Relaxed structures from a DFT study of B in place of Ga at the 180° domain wall on (10-10) in wurtzite GaN

They can include metastable forms and reference structures, such as a clean host or a free molecule. Learned potentials proposed many of the starting structures, and made any amorphous part.

The defect with the wall at one place (BGa107N108), relaxed in r2SCAN+rVV10:
216
Lattice="10.3488 0 0 0 9.5308 0 0.0003 1.5883 24.8542" pbc="T T T"
N 8.032 5.472 0.946
Ga 10.012 5.472 0.947
N 2.854 2.295 0.962
Ga 4.834 2.295 0.971
N 8.029 2.295 0.957
Ga 10.01 2.296 0.963
N 2.853 5.472 0.956
Ga 4.833 5.472 0.965
N 2.854 8.648 0.962
Ga 4.834 8.648 0.97
N 8.029 8.649 0.956
Ga 10.01 8.647 0.963
Ga 2.227 0.706 1.842
Ga 7.403 0.706 1.839
Ga 2.227 3.884 1.841
Ga 7.404 3.885 1.836
Ga 2.227 7.059 1.841
Ga 7.404 7.058 1.836
N 0.285 0.706 1.855
N 5.461 0.706 1.859
N 0.285 3.887 1.851
N 5.462 3.885 1.857
N 0.285 7.057 1.851
N 5.462 7.058 1.857
N 2.864 0.706 3.69
Ga 4.812 0.706 3.701
N 8.039 0.706 3.687
Ga 9.986 0.705 3.699
N 2.864 3.884 3.688
Ga 4.812 3.884 3.699
N 8.039 3.885 3.685
Ga 9.987 3.885 3.696
N 2.864 7.059 3.688
Ga 4.812 7.059 3.699
N 8.039 7.059 3.684
Ga 9.986 7.058 3.696
N 0.276 2.296 4.609
Ga 2.225 2.295 4.599
N 5.451 2.295 4.61
Ga 7.4 2.295 4.597
N 0.277 5.472 4.613
Ga 2.225 5.472 4.601
N 5.451 5.472 4.612
Ga 7.399 5.472 4.598
N 0.276 8.647 4.612
Ga 2.225 8.647 4.6
N 5.451 8.648 4.612
Ga 7.4 8.647 4.598
N 2.873 2.295 6.441
N 8.048 2.295 6.439
N 2.872 5.473 6.443
N 8.048 5.472 6.441
N 2.872 8.647 6.443
N 8.048 8.647 6.44
Ga 4.815 2.295 6.458
Ga 9.989 2.295 6.459
Ga 4.814 5.472 6.46
Ga 9.989 5.473 6.462
Ga 4.814 8.647 6.459
Ga 9.989 8.647 6.462
N 0.265 0.706 7.345
Ga 2.246 0.706 7.331
N 5.442 0.706 7.339
Ga 7.422 0.706 7.329
N 0.265 3.883 7.346
Ga 2.246 3.883 7.332
N 5.442 3.883 7.34
Ga 7.422 3.883 7.329
Ga 2.244 7.06 7.336
N 5.442 7.06 7.343
Ga 7.423 7.06 7.333
N 0.263 7.06 7.354
Ga 0.336 0.707 9.292
N 2.315 0.706 9.275
Ga 5.51 0.706 9.284
N 7.49 0.706 9.274
Ga 0.336 3.882 9.293
N 2.315 3.883 9.276
Ga 5.509 3.883 9.284
N 7.49 3.883 9.274
Ga 0.335 7.06 9.304
N 2.314 7.06 9.281
Ga 5.51 7.06 9.288
N 7.492 7.06 9.28
Ga 2.94 2.294 10.159
N 4.882 2.294 10.172
Ga 8.116 2.294 10.159
N 10.058 2.294 10.188
Ga 2.939 5.47 10.162
N 4.882 5.47 10.175
Ga 8.116 5.469 10.163
N 10.058 5.465 10.194
N 4.882 8.65 10.175
Ga 2.939 8.65 10.162
Ga 8.116 8.651 10.163
N 10.058 8.655 10.194
Ga 0.359 2.295 12.031
N 2.305 2.295 12.004
Ga 5.532 2.295 12.011
N 7.478 2.295 12.003
Ga 0.355 5.458 12.04
N 2.302 5.467 12.008
Ga 5.533 5.468 12.015
N 7.481 5.466 12.01
Ga 0.355 8.662 12.04
N 2.302 8.653 12.007
Ga 5.533 8.652 12.014
N 7.481 8.654 12.01
Ga 2.938 3.879 12.926
N 4.891 3.88 12.927
Ga 8.113 3.875 12.932
Ga 2.937 7.06 12.916
N 4.888 7.06 12.918
Ga 8.114 7.06 12.919
N 10.064 7.06 12.928
Ga 2.938 10.24 12.926
N 4.891 10.24 12.927
Ga 8.113 10.245 12.932
N 10.065 3.863 12.977
N 10.065 10.257 12.977
Ga 0.352 3.857 14.832
N 2.295 3.885 14.758
Ga 5.521 3.867 14.767
N 7.485 3.86 14.771
Ga 0.353 7.06 14.762
N 2.303 7.06 14.752
Ga 5.525 7.06 14.753
N 7.472 7.06 14.754
N 2.294 10.235 14.758
Ga 0.352 10.263 14.832
Ga 5.521 10.253 14.767
N 7.484 10.26 14.771
Ga 2.864 2.295 15.702
N 4.829 2.295 15.682
Ga 8.162 2.295 15.72
Ga 2.942 5.472 15.666
N 4.893 5.469 15.667
Ga 8.106 5.469 15.667
N 10.051 5.474 15.667
Ga 2.942 8.649 15.666
N 10.051 8.646 15.667
N 4.893 8.651 15.667
Ga 8.106 8.651 15.668
N 10.145 2.295 15.933
B 0.348 2.295 17.49
N 2.02 2.295 17.496
Ga 5.499 2.295 17.497
N 7.429 2.295 17.497
Ga 0.348 5.419 17.484
N 2.291 5.473 17.494
Ga 5.521 5.456 17.505
N 7.486 5.451 17.509
N 2.291 8.647 17.494
Ga 0.348 8.701 17.484
Ga 5.521 8.664 17.505
N 7.486 8.669 17.509
N 10.145 3.66 18.274
N 10.145 10.46 18.274
Ga 8.162 3.838 18.38
Ga 2.86 3.853 18.389
N 4.827 3.87 18.399
Ga 2.936 7.06 18.404
N 4.89 7.06 18.404
Ga 8.112 7.06 18.405
N 10.065 7.06 18.387
Ga 2.86 10.267 18.389
N 4.827 10.25 18.399
Ga 8.162 10.282 18.38
Ga 0.349 3.833 20.178
N 2.292 3.876 20.24
Ga 5.517 3.879 20.222
N 7.481 3.878 20.21
Ga 0.351 7.06 20.221
N 2.301 7.06 20.238
Ga 5.522 7.06 20.241
N 7.472 7.06 20.238
N 2.292 10.244 20.24
Ga 5.517 10.241 20.222
N 7.481 10.242 20.21
Ga 0.349 10.287 20.178
Ga 2.946 2.295 21.149
Ga 8.108 2.295 21.142
N 10.064 5.444 21.098
Ga 2.94 5.466 21.139
N 4.888 5.466 21.149
Ga 8.115 5.464 21.129
Ga 2.94 8.654 21.139
N 4.888 8.654 21.148
Ga 8.115 8.656 21.129
N 10.064 8.676 21.098
N 4.893 2.295 21.154
N 10.052 2.295 21.153
Ga 0.35 2.295 22.99
N 2.292 2.295 22.985
Ga 5.523 2.295 23
N 7.464 2.295 22.981
Ga 0.347 5.461 22.963
N 2.289 5.469 22.977
Ga 5.524 5.469 22.993
N 7.468 5.468 22.971
Ga 0.347 8.659 22.963
N 2.289 8.65 22.977
Ga 5.524 8.651 22.993
N 7.468 8.652 22.97
N 10.072 7.06 23.843
Ga 2.917 3.884 23.872
N 4.898 3.884 23.881
Ga 8.094 3.883 23.866
N 10.073 3.885 23.871
Ga 2.915 7.06 23.864
N 4.898 7.06 23.874
Ga 8.093 7.06 23.854
Ga 2.917 10.235 23.871
N 4.898 10.236 23.881
Ga 8.094 10.237 23.866
N 10.073 10.235 23.87

The defect with the wall at one place (BGa107N108), relaxed in r2SCAN+rVV10:
216
Lattice="10.3488 0 0 0 9.5308 0 0.0003 1.5883 24.8542" pbc="T T T"
N 2.853 2.294 0.984
Ga 4.835 2.294 0.993
N 8.031 2.294 0.986
Ga 10.01 2.294 1.008
N 2.854 5.471 0.978
Ga 4.835 5.471 0.988
N 8.03 5.471 0.98
Ga 10.009 5.472 0.996
N 2.854 8.648 0.979
Ga 4.835 8.648 0.989
N 8.03 8.647 0.98
Ga 10.009 8.647 0.997
N 0.286 0.699 1.898
Ga 2.228 0.703 1.867
N 5.462 0.704 1.88
Ga 7.405 0.704 1.866
N 0.286 3.889 1.898
Ga 2.228 3.885 1.867
N 5.462 3.884 1.88
Ga 7.405 3.884 1.866
N 0.286 7.059 1.893
Ga 2.229 7.059 1.863
N 5.462 7.059 1.877
Ga 7.404 7.059 1.863
N 2.863 0.7 3.715
Ga 4.811 0.702 3.719
N 8.042 0.701 3.712
Ga 9.988 0.692 3.744
N 2.863 3.888 3.714
Ga 4.811 3.886 3.719
N 8.042 3.887 3.712
Ga 9.988 3.896 3.744
N 2.866 7.059 3.707
Ga 4.812 7.059 3.715
N 8.039 7.059 3.709
Ga 9.985 7.059 3.735
N 0.28 2.294 4.632
Ga 2.229 2.294 4.624
N 5.455 2.294 4.622
Ga 7.406 2.294 4.62
Ga 2.23 5.479 4.636
N 5.453 5.474 4.631
Ga 7.406 5.474 4.631
Ga 2.23 8.64 4.636
N 5.453 8.645 4.631
Ga 7.406 8.644 4.631
N 0.278 5.491 4.681
N 0.278 8.628 4.681
N 2.872 2.294 6.459
Ga 4.818 2.294 6.458
N 8.04 2.294 6.457
Ga 9.991 2.294 6.466
N 2.859 5.494 6.476
Ga 4.822 5.487 6.471
N 8.049 5.469 6.463
Ga 9.991 5.496 6.536
N 2.859 8.625 6.476
Ga 4.822 8.632 6.471
N 8.049 8.65 6.463
Ga 9.991 8.622 6.536
N 0.292 0.708 7.371
Ga 2.237 0.703 7.372
N 5.45 0.703 7.371
Ga 7.401 0.706 7.37
N 0.292 3.88 7.371
Ga 2.238 3.885 7.372
N 5.45 3.885 7.371
Ga 7.401 3.882 7.37
Ga 2.182 7.059 7.424
N 5.514 7.059 7.387
Ga 7.479 7.059 7.407
N 0.198 7.059 7.637
N 2.857 0.685 9.213
Ga 4.823 0.69 9.209
N 8.052 0.707 9.198
Ga 9.995 0.653 9.189
N 2.857 3.903 9.213
Ga 4.823 3.898 9.209
N 8.052 3.881 9.198
Ga 9.995 3.935 9.189
N 2.914 7.059 9.201
Ga 4.844 7.059 9.202
N 8.323 7.059 9.2
B 9.995 7.059 9.194
N 0.198 5.694 9.978
N 0.198 8.425 9.978
N 0.279 2.294 10.092
Ga 2.231 2.294 10.109
N 5.453 2.294 10.108
Ga 7.407 2.294 10.109
Ga 2.181 5.516 10.085
N 5.516 5.484 10.104
Ga 7.483 5.501 10.094
Ga 2.181 8.603 10.085
N 5.516 8.634 10.104
Ga 7.483 8.617 10.093
N 2.872 2.294 11.942
Ga 4.821 2.294 11.945
N 8.043 2.294 11.942
Ga 9.992 2.294 11.926
N 2.862 5.476 11.914
Ga 4.826 5.475 11.926
N 8.051 5.478 11.944
Ga 9.995 5.521 11.883
N 2.862 8.642 11.914
Ga 4.826 8.643 11.926
N 8.051 8.641 11.944
Ga 9.995 8.598 11.883
N 0.279 3.91 12.802
Ga 2.228 3.89 12.833
Ga 7.403 3.888 12.843
Ga 2.235 7.059 12.847
N 0.279 10.209 12.802
Ga 2.228 10.229 12.833
Ga 7.403 10.231 12.843
N 5.455 3.888 12.853
N 0.292 7.059 12.857
N 5.451 7.059 12.858
Ga 7.398 7.059 12.854
N 5.455 10.231 12.853
N 2.876 3.886 14.674
Ga 4.819 3.885 14.697
N 8.055 3.884 14.681
Ga 9.996 3.893 14.667
N 2.88 7.059 14.685
Ga 4.821 7.059 14.704
N 8.052 7.059 14.689
Ga 9.994 7.059 14.694
N 2.876 10.232 14.674
Ga 4.819 10.234 14.697
N 8.055 10.234 14.681
Ga 9.996 10.226 14.668
N 0.272 2.294 15.547
Ga 2.251 2.294 15.558
N 5.446 2.294 15.578
Ga 7.43 2.294 15.568
N 0.271 5.469 15.575
Ga 2.25 5.471 15.57
N 5.446 5.47 15.585
Ga 7.427 5.469 15.575
N 0.271 8.649 15.575
Ga 2.25 8.648 15.57
N 5.446 8.649 15.585
Ga 7.427 8.649 15.576
Ga 0.332 2.294 17.505
N 2.313 2.294 17.504
Ga 5.512 2.294 17.523
N 7.492 2.294 17.514
Ga 0.335 5.469 17.521
N 2.315 5.471 17.514
Ga 5.511 5.47 17.529
N 7.491 5.47 17.52
Ga 0.335 8.649 17.522
N 2.315 8.648 17.515
Ga 5.511 8.648 17.529
N 7.491 8.648 17.52
Ga 2.94 3.88 18.394
N 4.883 3.881 18.416
Ga 8.118 3.881 18.399
N 10.06 3.879 18.409
Ga 2.942 7.059 18.398
N 4.884 7.059 18.418
Ga 8.117 7.059 18.401
N 10.06 7.059 18.413
Ga 2.94 10.238 18.394
N 4.883 10.238 18.416
Ga 8.118 10.238 18.399
N 10.06 10.24 18.409
N 2.306 3.881 20.243
N 7.481 3.882 20.246
N 2.306 7.059 20.245
N 7.481 7.059 20.248
N 2.306 10.237 20.243
N 7.481 10.237 20.247
Ga 0.358 3.88 20.254
Ga 5.532 3.882 20.257
Ga 0.358 7.059 20.257
Ga 5.533 7.059 20.259
Ga 0.358 10.239 20.254
Ga 5.532 10.237 20.258
Ga 2.946 2.294 21.157
N 4.894 2.294 21.171
Ga 8.12 2.294 21.159
N 10.068 2.294 21.171
Ga 2.945 5.469 21.156
N 4.894 5.47 21.17
Ga 8.12 5.47 21.159
N 10.069 5.469 21.17
Ga 2.945 8.648 21.155
N 4.894 8.648 21.169
Ga 8.12 8.648 21.157
N 10.069 8.649 21.168
Ga 0.356 2.295 23.021
N 2.297 2.295 22.999
Ga 5.531 2.295 23.018
N 7.473 2.295 23.002
Ga 0.355 5.469 23.02
N 2.297 5.47 22.998
Ga 5.53 5.47 23.018
N 7.473 5.469 23.001
Ga 0.356 8.648 23.017
N 2.297 8.648 22.997
Ga 5.53 8.648 23.016
N 7.472 8.648 22.999
Ga 2.922 3.882 23.891
N 4.902 3.882 23.902
Ga 8.101 3.882 23.895
N 10.082 3.882 23.912
Ga 2.923 7.059 23.887
N 4.903 7.059 23.898
Ga 8.099 7.059 23.889
N 10.08 7.059 23.903
Ga 2.923 10.236 23.888
N 4.903 10.236 23.898
Ga 8.099 10.236 23.89
N 10.08 10.236 23.904

The defect with the wall at one place (BGa107N108), relaxed in r2SCAN+rVV10:
216
Lattice="10.3488 0 0 0 9.5308 0 0.0003 1.5883 24.8542" pbc="T T T"
N 2.847 2.296 0.971
Ga 4.828 2.296 0.981
N 8.023 2.296 0.969
Ga 10.003 2.296 0.984
N 2.847 5.471 0.97
Ga 4.828 5.471 0.981
N 8.023 5.471 0.969
Ga 10.003 5.47 0.983
N 2.847 8.649 0.969
Ga 4.828 8.649 0.98
N 8.023 8.649 0.967
Ga 10.003 8.649 0.98
Ga 7.396 7.06 1.85
N 0.279 0.706 1.874
Ga 2.221 0.706 1.852
N 5.454 0.706 1.87
Ga 7.396 0.707 1.85
N 0.278 3.883 1.881
Ga 2.221 3.883 1.856
N 5.454 3.884 1.873
Ga 7.397 3.884 1.854
N 0.279 7.061 1.873
Ga 2.221 7.061 1.852
N 5.454 7.061 1.869
N 2.856 0.706 3.7
Ga 4.804 0.706 3.711
N 8.031 0.706 3.698
Ga 9.979 0.705 3.717
N 2.855 3.883 3.705
Ga 4.804 3.884 3.715
N 8.032 3.883 3.703
Ga 9.98 3.883 3.728
N 2.856 7.061 3.699
Ga 4.804 7.061 3.711
N 8.031 7.061 3.697
Ga 9.979 7.061 3.716
N 0.268 2.289 4.639
Ga 2.216 2.292 4.614
N 5.443 2.293 4.624
Ga 7.392 2.293 4.612
N 0.268 5.478 4.639
Ga 2.216 5.475 4.614
N 5.443 5.474 4.624
Ga 7.392 5.474 4.612
N 0.269 8.649 4.633
Ga 2.218 8.649 4.614
N 5.441 8.649 4.623
Ga 7.389 8.649 4.607
N 8.039 8.649 6.444
N 2.862 2.287 6.455
Ga 4.806 2.29 6.471
N 8.041 2.291 6.453
Ga 9.982 2.284 6.493
N 2.862 5.479 6.455
Ga 4.806 5.477 6.471
N 8.041 5.476 6.453
Ga 9.982 5.483 6.493
N 2.861 8.649 6.457
Ga 4.805 8.649 6.472
Ga 9.979 8.649 6.481
Ga 7.418 0.7 7.342
Ga 2.241 3.883 7.335
N 5.433 3.883 7.343
Ga 7.414 3.883 7.331
Ga 7.418 7.066 7.342
N 0.243 0.689 7.402
Ga 2.227 0.703 7.351
N 5.439 0.704 7.354
N 0.262 3.883 7.352
N 0.244 7.077 7.402
Ga 2.227 7.064 7.351
N 5.439 7.063 7.354
N 2.311 0.709 9.288
Ga 5.505 0.69 9.296
N 7.503 0.682 9.286
Ga 0.338 3.883 9.293
N 2.319 3.883 9.276
Ga 5.509 3.883 9.285
N 7.486 3.884 9.275
N 2.311 7.057 9.288
Ga 5.505 7.077 9.296
N 7.503 7.085 9.286
Ga 0.344 0.678 9.366
Ga 0.344 7.088 9.366
Ga 8.111 2.291 10.149
Ga 8.111 5.476 10.149
Ga 2.948 2.297 10.155
N 4.89 2.291 10.169
N 10.048 2.296 10.168
Ga 2.948 5.47 10.155
N 4.89 5.475 10.169
N 10.048 5.47 10.168
Ga 2.871 8.649 10.195
N 4.827 8.649 10.185
Ga 8.168 8.649 10.203
N 10.143 8.649 10.438
Ga 0.358 2.243 11.988
N 2.298 2.296 11.992
Ga 5.532 2.279 12.008
N 7.493 2.274 12.002
Ga 0.358 5.524 11.988
N 2.298 5.47 11.992
Ga 5.532 5.488 12.008
N 7.493 5.493 12.002
B 0.358 8.649 11.998
N 2.025 8.649 11.997
Ga 5.511 8.649 12.002
N 7.437 8.649 11.99
N 10.151 7.283 12.774
N 10.151 10.014 12.773
Ga 2.94 3.883 12.901
N 4.896 3.883 12.9
Ga 8.116 3.883 12.898
N 10.07 3.883 12.885
Ga 2.864 7.09 12.886
N 4.833 7.074 12.896
Ga 8.167 7.105 12.875
Ga 2.864 10.207 12.886
N 4.833 10.224 12.896
Ga 8.167 10.193 12.875
Ga 0.358 3.883 14.718
N 2.307 3.883 14.735
Ga 5.53 3.883 14.737
N 7.478 3.883 14.733
Ga 0.356 7.11 14.676
N 2.298 7.067 14.738
Ga 5.525 7.065 14.718
N 7.487 7.066 14.706
Ga 0.356 10.188 14.676
N 2.298 10.23 14.738
Ga 5.525 10.233 14.718
N 7.488 10.232 14.706
Ga 2.941 2.289 15.643
N 4.893 2.289 15.645
Ga 8.116 2.288 15.633
N 10.069 2.268 15.596
Ga 2.941 5.477 15.642
N 4.893 5.477 15.645
Ga 8.116 5.479 15.633
N 10.069 5.499 15.596
Ga 8.109 8.649 15.646
Ga 2.946 8.649 15.653
N 4.897 8.649 15.65
N 10.056 8.649 15.65
Ga 0.352 2.284 17.452
N 2.302 2.293 17.477
Ga 5.529 2.293 17.48
N 7.481 2.291 17.472
Ga 0.352 5.483 17.452
N 2.302 5.474 17.477
Ga 5.529 5.474 17.48
N 7.481 5.475 17.472
Ga 0.354 8.649 17.478
N 2.304 8.649 17.486
Ga 5.528 8.649 17.487
N 7.476 8.649 17.482
Ga 2.938 3.883 18.393
N 4.891 3.883 18.397
Ga 8.117 3.883 18.387
N 10.068 3.883 18.369
Ga 2.94 7.059 18.401
N 4.89 7.059 18.404
Ga 8.116 7.06 18.398
N 10.065 7.059 18.395
Ga 2.94 10.239 18.401
N 4.89 10.238 18.404
Ga 8.116 10.237 18.398
N 10.065 10.239 18.395
Ga 0.35 3.883 20.22
N 2.301 3.883 20.231
Ga 5.525 3.883 20.236
N 7.478 3.883 20.227
Ga 0.351 7.059 20.235
N 2.302 7.06 20.237
Ga 5.525 7.06 20.242
N 7.477 7.06 20.235
Ga 0.351 10.239 20.235
N 2.302 10.238 20.238
Ga 5.525 10.238 20.242
N 7.477 10.237 20.235
Ga 2.942 2.297 21.148
Ga 8.118 2.296 21.146
Ga 2.942 5.47 21.148
Ga 8.118 5.47 21.146
Ga 2.942 8.649 21.15
Ga 8.118 8.648 21.148
N 4.89 2.296 21.158
N 10.065 2.299 21.151
N 4.89 5.47 21.158
N 10.065 5.468 21.151
N 4.89 8.649 21.16
N 10.065 8.649 21.155
Ga 0.349 2.297 23.001
N 2.291 2.296 22.987
Ga 5.524 2.296 23.005
N 7.467 2.296 22.986
Ga 0.349 5.47 23.001
N 2.291 5.471 22.987
Ga 5.524 5.471 23.005
N 7.467 5.471 22.986
Ga 0.349 8.648 23.004
N 2.291 8.648 22.989
Ga 5.524 8.648 23.006
N 7.467 8.648 22.988
Ga 2.917 3.884 23.879
N 4.898 3.884 23.89
Ga 8.093 3.884 23.878
N 10.073 3.884 23.891
Ga 2.917 7.059 23.879
N 4.898 7.059 23.89
Ga 8.093 7.059 23.878
N 10.073 7.059 23.889
Ga 2.917 10.238 23.878
N 4.898 10.238 23.889
Ga 8.093 10.238 23.876
N 10.073 10.238 23.887

The defect with the wall at one place (BGa107N108), relaxed in r2SCAN+rVV10:
216
Lattice="10.3488 0 0 0 9.5308 0 0.0003 1.5883 24.8542" pbc="T T T"
N 2.847 2.296 0.972
Ga 4.828 2.296 0.981
N 8.022 2.296 0.968
Ga 10.003 2.296 0.985
N 2.847 5.471 0.972
Ga 4.828 5.471 0.98
N 8.022 5.471 0.968
Ga 10.003 5.47 0.984
N 2.847 8.649 0.97
Ga 4.828 8.649 0.979
N 8.022 8.649 0.966
Ga 10.002 8.649 0.981
N 0.278 0.706 1.876
Ga 2.22 0.707 1.855
N 5.453 0.707 1.87
Ga 7.396 0.707 1.851
N 0.277 3.884 1.885
Ga 2.22 3.884 1.859
N 5.454 3.884 1.872
Ga 7.397 3.884 1.854
N 0.278 7.061 1.875
Ga 2.22 7.061 1.854
N 5.453 7.061 1.869
Ga 7.396 7.061 1.85
N 2.853 0.706 3.703
Ga 4.8 0.707 3.708
N 8.028 0.706 3.698
Ga 9.975 0.705 3.718
N 2.851 3.884 3.709
Ga 4.8 3.884 3.711
N 8.03 3.884 3.702
Ga 9.977 3.884 3.73
N 2.853 7.061 3.702
Ga 4.8 7.061 3.708
N 8.028 7.061 3.697
Ga 9.975 7.062 3.717
N 0.265 2.288 4.644
Ga 2.216 2.291 4.625
N 5.441 2.294 4.622
Ga 7.393 2.294 4.616
N 0.265 5.479 4.644
Ga 2.216 5.476 4.624
N 5.441 5.473 4.622
Ga 7.393 5.473 4.616
N 0.264 8.649 4.639
Ga 2.216 8.649 4.622
N 5.44 8.649 4.62
Ga 7.391 8.649 4.614
N 2.847 2.287 6.467
Ga 4.8 2.293 6.46
N 8.028 2.292 6.456
Ga 9.979 2.28 6.491
N 2.847 5.48 6.467
Ga 4.8 5.474 6.46
N 8.028 5.475 6.455
Ga 9.979 5.487 6.491
N 2.85 8.649 6.462
Ga 4.801 8.649 6.459
N 8.022 8.649 6.452
Ga 9.972 8.649 6.482
N 0.257 0.684 7.437
Ga 2.203 0.697 7.386
N 5.434 0.706 7.376
Ga 7.384 0.705 7.365
N 0.264 3.883 7.382
Ga 2.209 3.883 7.367
N 5.438 3.883 7.37
Ga 7.385 3.883 7.359
N 0.257 7.082 7.437
Ga 2.203 7.07 7.386
N 5.434 7.06 7.376
Ga 7.384 7.061 7.365
N 2.84 0.685 9.232
Ga 4.786 0.702 9.218
N 8.037 0.7 9.199
N 2.867 3.883 9.202
Ga 4.809 3.883 9.218
N 8.034 3.883 9.196
Ga 9.974 3.883 9.223
N 2.84 7.081 9.232
Ga 4.786 7.064 9.218
N 8.037 7.066 9.199
Ga 9.975 0.673 9.308
Ga 9.975 7.093 9.308
N 0.256 2.297 10.095
Ga 2.234 2.298 10.086
N 5.433 2.29 10.092
Ga 7.413 2.291 10.078
N 0.256 5.468 10.095
Ga 2.234 5.468 10.087
N 5.433 5.476 10.092
Ga 7.412 5.475 10.078
N 5.414 8.649 10.085
Ga 7.391 8.649 10.071
Ga 2.167 8.648 10.151
N 0.197 8.649 10.37
Ga 0.336 2.237 12.025
N 2.311 2.294 12.026
Ga 5.511 2.278 12.033
N 7.512 2.271 12.02
Ga 0.336 5.528 12.025
N 2.311 5.472 12.026
Ga 5.51 5.488 12.033
N 7.511 5.495 12.02
B 0.41 8.649 12.031
Ga 5.496 8.648 12.024
N 7.446 8.648 11.998
N 2.055 8.648 12.096
Ga 8.186 7.113 12.844
N 10.16 7.292 12.769
N 10.159 10.004 12.769
Ga 8.186 10.183 12.844
Ga 2.947 3.883 12.895
N 4.894 3.883 12.903
Ga 8.12 3.883 12.883
N 10.065 3.883 12.889
Ga 2.884 7.078 12.9
N 4.833 7.074 12.897
Ga 2.884 10.218 12.9
N 4.834 10.223 12.897
Ga 0.369 3.883 14.723
N 2.316 3.883 14.738
Ga 5.542 3.883 14.741
N 7.486 3.883 14.727
Ga 0.367 7.11 14.68
Ga 5.544 7.065 14.721
N 7.503 7.067 14.691
Ga 0.367 10.187 14.68
N 2.307 10.233 14.75
Ga 5.544 10.232 14.721
N 7.503 10.23 14.691
N 2.307 7.063 14.75
Ga 2.948 2.291 15.647
N 4.903 2.287 15.642
Ga 8.123 2.286 15.623
N 10.076 2.267 15.594
Ga 2.948 5.474 15.647
N 4.902 5.478 15.642
Ga 8.123 5.48 15.623
N 10.076 5.498 15.595
N 4.908 8.648 15.646
Ga 8.118 8.648 15.636
N 10.065 8.648 15.65
Ga 2.955 8.648 15.656
Ga 0.359 2.284 17.452
N 2.309 2.294 17.481
Ga 5.538 2.292 17.48
N 7.489 2.29 17.466
Ga 0.359 5.482 17.452
N 2.309 5.472 17.481
Ga 5.538 5.474 17.479
N 7.489 5.476 17.466
Ga 0.362 8.649 17.479
N 2.312 8.649 17.489
Ga 5.536 8.649 17.485
N 7.484 8.648 17.475
Ga 2.945 3.883 18.396
N 4.897 3.883 18.395
Ga 8.123 3.883 18.382
N 10.074 3.883 18.368
Ga 2.947 7.059 18.402
N 4.897 7.059 18.402
Ga 8.122 7.06 18.393
N 10.072 7.058 18.394
Ga 2.946 10.239 18.402
N 4.897 10.238 18.402
Ga 8.122 10.237 18.393
N 10.072 10.238 18.394
Ga 0.354 3.883 20.22
N 2.306 3.883 20.233
Ga 5.531 3.883 20.235
N 7.483 3.883 20.223
Ga 0.355 7.059 20.235
N 2.307 7.06 20.238
Ga 5.53 7.06 20.241
N 7.482 7.06 20.232
Ga 0.355 10.239 20.235
N 2.307 10.238 20.239
Ga 5.53 10.237 20.241
N 7.482 10.237 20.232
Ga 2.946 2.296 21.149
Ga 8.121 2.296 21.143
Ga 2.946 5.47 21.149
Ga 8.121 5.47 21.143
Ga 8.122 8.649 21.146
N 4.894 2.296 21.157
N 10.069 2.299 21.151
N 4.894 5.47 21.157
N 10.069 5.468 21.151
Ga 2.946 8.649 21.151
N 4.894 8.649 21.159
N 10.069 8.648 21.155
Ga 0.351 2.297 23.001
N 2.294 2.296 22.988
Ga 5.527 2.296 23.005
N 7.47 2.296 22.984
Ga 0.351 5.47 23.001
N 2.294 5.471 22.988
Ga 5.526 5.471 23.005
N 7.47 5.471 22.984
Ga 0.352 8.648 23.004
N 2.294 8.648 22.989
Ga 5.526 8.649 23.006
N 7.469 8.648 22.986
Ga 2.918 3.884 23.88
N 4.899 3.884 23.89
Ga 8.095 3.884 23.877
N 10.075 3.884 23.892
Ga 2.918 7.059 23.88
N 4.899 7.06 23.89
Ga 8.095 7.059 23.877
N 10.076 7.059 23.89
Ga 2.918 10.238 23.879
N 4.899 10.238 23.889
Ga 8.095 10.238 23.875
N 10.075 10.239 23.888
